Relaxed surfaces of BiInSe3 (R3m)

Miller indices refer to the conventional cell with roughly a = 4.1 Å, c = 29.9 Å. A slab's termination, or an adsorbate's site, needn't be the most stable one. Unless it was free, the lattice is the bulk crystal's, which may come from another functional.

A (11-20) slab (5 Bi, 5 In and 15 Se atoms), relaxed in r2SCAN+rVV10 with the first 5 atoms held:
25
Lattice="7.0084 0 0 2.3361 9.5811 0 0 0 22.5526" pbc="T T F"
Bi 7.008 0.063 11.276
Se 4.672 1.651 11.276
Se 2.336 4.564 11.276
In 7.008 5.871 11.276
Se 4.672 7.635 11.276
Se 2.173 4.862 6.923
Se 4.744 1.414 7.129
Se 4.966 7.391 7.26
Bi 9.238 9.555 7.253
In 7.005 5.864 7.66
In 3.561 5.701 9.033
Se 1.221 1.531 9.054
Bi 5.87 9.534 9.177
Se 8.423 7.735 9.261
Se 5.841 4.336 9.398
Se 5.841 4.336 13.154
Se 8.423 7.735 13.292
Bi 5.87 9.534 13.375
Se 1.221 1.531 13.499
In 3.561 5.701 13.52
In 7.005 5.864 14.892
Se 4.966 7.391 15.293
Bi 9.238 9.555 15.299
Se 4.744 1.414 15.424
Se 2.173 4.862 15.63

A (11-20) slab with CO added as an adsorbate (5 Bi, 1 C, 5 In, 1 O and 15 Se atoms), relaxed in r2SCAN+rVV10 with the first 15 atoms held:
27
Lattice="7.0084 0 0 2.3361 9.5811 0 0 0 22.5526" pbc="T T F"
Se 2.173 4.862 5.673
Se 4.744 1.414 5.879
Se 4.966 7.391 6.01
Bi 9.238 9.555 6.003
In 7.005 5.864 6.41
Se 1.221 1.531 7.804
In 3.561 5.701 7.783
Bi 5.87 9.534 7.927
Se 8.423 7.735 8.011
Se 5.841 4.336 8.148
Bi 7.008 0.063 10.026
Se 4.672 1.651 10.026
Se 2.336 4.564 10.026
In 7.008 5.871 10.026
Se 4.672 7.635 10.026
Se 5.825 4.33 11.885
Se 8.407 7.722 12.025
Bi 5.878 9.526 12.123
In 3.565 5.744 12.235
Se 1.219 1.514 12.265
In 6.958 5.758 13.707
Se 4.984 7.414 14.03
Bi 9.245 9.506 14.039
Se 4.761 1.391 14.187
Se 2.212 4.879 14.361
C 5.802 4.394 15.747
O 5.417 4.058 16.749

A (11-20) slab (5 Bi, 5 In and 15 Se atoms), relaxed in r2SCAN+rVV10 with the first 15 atoms held:
25
Lattice="7.0084 0 0 2.3361 9.5811 0 0 0 22.5526" pbc="T T F"
Se 2.173 4.862 5.673
Se 4.744 1.414 5.879
Se 4.966 7.391 6.01
Bi 9.238 9.555 6.003
In 7.005 5.864 6.41
Se 1.221 1.531 7.804
In 3.561 5.701 7.783
Bi 5.87 9.534 7.927
Se 8.423 7.735 8.011
Se 5.841 4.336 8.148
Bi 7.008 0.063 10.026
Se 4.672 1.651 10.026
Se 2.336 4.564 10.026
In 7.008 5.871 10.026
Se 4.672 7.635 10.026
Se 5.684 4.362 11.785
In 3.592 6.073 11.879
Se 1.315 1.78 11.971
Se 8.172 7.505 12.062
Bi 3.613 0.125 12.235
In 6.607 5.804 13.699
Se 4.553 7.344 14.027
Se 4.594 1.883 14.146
Bi 7.223 1.709 14.486
Se 7.951 4.215 15.169

A (11-20) slab (4 Bi, 4 In and 12 Se atoms), relaxed in RPBE with the first 10 atoms held:
20
Lattice="7.0084 0 0 2.3361 9.5811 0 0 0 20.5295" pbc="T T F"
Bi 3.504 0.077 9.253
Se 1.168 1.692 9.253
Se 5.84 4.515 9.253
In 3.504 5.857 9.253
Se 8.176 7.642 9.253
Bi 7.008 0.077 11.276
Se 4.672 1.692 11.276
Se 2.336 4.515 11.276
In 7.008 5.857 11.276
Se 4.672 7.642 11.276
Se 2.217 4.982 6.859
Se 4.687 1.49 7.108
Se 4.864 7.582 7.211
Bi 6.886 0.069 7.377
In 6.955 5.997 7.365
Bi 3.382 0.069 13.152
In 3.451 5.997 13.165
Se 8.369 7.582 13.319
Se 1.182 1.49 13.422
Se 5.721 4.982 13.67

A (11-20) slab with H added as an adsorbate (4 Bi, 1 H, 4 In and 12 Se atoms, net moment 1 μB), relaxed in RPBE with the first 10 atoms held:
21
Lattice="7.0084 0 0 2.3361 9.5811 0 0 0 20.5295" pbc="T T F"
Se 2.217 4.982 5.609
Se 4.687 1.49 5.858
Se 4.864 7.582 5.961
Bi 6.886 0.069 6.127
In 6.955 5.997 6.115
Bi 3.504 0.077 8.003
Se 1.168 1.692 8.003
Se 5.84 4.515 8.003
In 3.504 5.857 8.003
Se 8.176 7.642 8.003
Se 2.161 4.382 10.02
In 7.008 6.043 9.984
Se 4.636 7.487 10.145
Bi 6.939 0.086 10.528
Se 4.572 1.596 10.533
In 3.186 5.938 11.88
Se 8.039 7.482 12.127
Bi 3.458 0.412 12.733
Se 0.982 1.422 12.679
H 4.275 3.769 13.597
Se 4.55 5.189 13.928

A (11-20) slab with H added as an adsorbate (4 Bi, 1 H, 4 In and 12 Se atoms, net moment 0.8 μB), relaxed in RPBE with the first 10 atoms held:
21
Lattice="7.0084 0 0 2.3361 9.5811 0 0 0 20.5295" pbc="T T F"
Se 2.217 4.982 5.609
Se 4.687 1.49 5.858
Se 4.864 7.582 5.961
Bi 6.886 0.069 6.127
In 6.955 5.997 6.115
Bi 3.504 0.077 8.003
Se 1.168 1.692 8.003
Se 5.84 4.515 8.003
In 3.504 5.857 8.003
Se 8.176 7.642 8.003
Se 2.155 4.374 9.922
Se 4.746 7.572 9.981
Se 4.62 1.497 10.478
In 6.823 5.658 10.482
Bi 2.33 9.545 10.543
In 3.408 5.882 11.712
Se 8.336 7.413 12.255
Se 1.025 1.499 12.561
Se 5.52 4.777 12.643
Bi 3.431 0.3 12.69
H 4.026 1.663 13.768

A (11-20) slab (4 Bi, 4 In and 12 Se atoms), relaxed in RPBE with the first 10 atoms held:
20
Lattice="7.0084 0 0 2.3361 9.5811 0 0 0 20.5295" pbc="T T F"
Se 2.217 4.982 5.609
Se 4.687 1.49 5.858
Se 4.864 7.582 5.961
Bi 6.886 0.069 6.127
In 6.955 5.997 6.115
Bi 3.504 0.077 8.003
Se 1.168 1.692 8.003
Se 5.84 4.515 8.003
In 3.504 5.857 8.003
Se 8.176 7.642 8.003
Se 2.297 4.299 9.93
Se 4.947 7.642 10.237
Bi 2.332 9.487 10.426
Se 4.664 1.434 10.538
In 6.925 5.475 10.487
In 3.49 5.78 11.761
Se 8.412 7.316 12.213
Bi 5.73 9.391 12.323
Se 1.164 1.247 12.563
Se 5.611 4.716 12.698
